Relaxed point defects in CuY4Te3 (R-3m)

Each is one defect in a periodic cell, named by the atoms that it adds and removes. Nearby atoms may have rearranged, and its site needn't be the most stable one. Unless it was free, the lattice is the bulk crystal's, which may come from another functional.

One Cu vacancy (Cu6Te21Y28), relaxed in r2SCAN+rVV10:
55
Lattice="8.3849 7.2615 0 -10.4811 3.6308 0 0 -2.4205 14.4962" pbc="T T T"
Cu 2.091 3.618 0.005
Cu -0.01 7.272 0.002
Cu 4.206 7.265 0.002
Y -4.182 2.419 1.532
Y -0.001 2.447 1.511
Y -6.297 6.045 1.531
Y 6.266 6.035 1.505
Y -2.102 6.064 1.529
Y 2.095 6.052 1.538
Y 0.019 9.667 1.505
Te -2.082 1.198 3.492
Te -8.399 4.831 3.492
Te -4.192 4.841 3.517
Te -0.007 4.837 3.506
Te 4.197 4.841 3.507
Te -2.098 8.49 3.499
Te 2.092 8.478 3.507
Y 2.098 3.627 5.341
Y -0.002 7.256 5.344
Y 4.19 7.267 5.344
Y 0.002 0.005 5.358
Y -6.299 3.633 5.352
Y -2.09 3.616 5.351
Y -4.193 7.27 5.352
Te -8.383 2.412 7.248
Te -4.195 2.423 7.25
Te 4.192 2.421 7.248
Te -2.101 6.046 7.243
Te 2.099 6.049 7.246
Te 6.287 6.06 7.248
Te 0.005 2.426 7.253
Y 2.097 1.201 9.144
Y 4.202 4.838 9.144
Y -0.006 4.856 9.145
Y -2.098 8.466 9.138
Y -6.286 1.205 9.153
Y -2.095 1.216 9.152
Y -4.194 4.844 9.155
Te -4.188 -0.006 10.989
Te 0.001 -0.018 10.998
Te -6.293 3.631 10.99
Te -2.09 3.635 10.99
Te 2.096 3.63 10.98
Te 6.303 3.641 11.005
Te -0.014 7.274 11.004
Y -2.115 -1.196 12.991
Y -8.362 2.437 12.991
Y -4.191 2.42 12.958
Y 0.006 2.408 12.967
Y 4.201 2.427 12.965
Y -2.095 6.025 12.986
Y 2.086 6.053 12.964
Cu -6.302 1.207 14.495
Cu -2.086 1.2 14.494
Cu -4.188 4.854 14.491
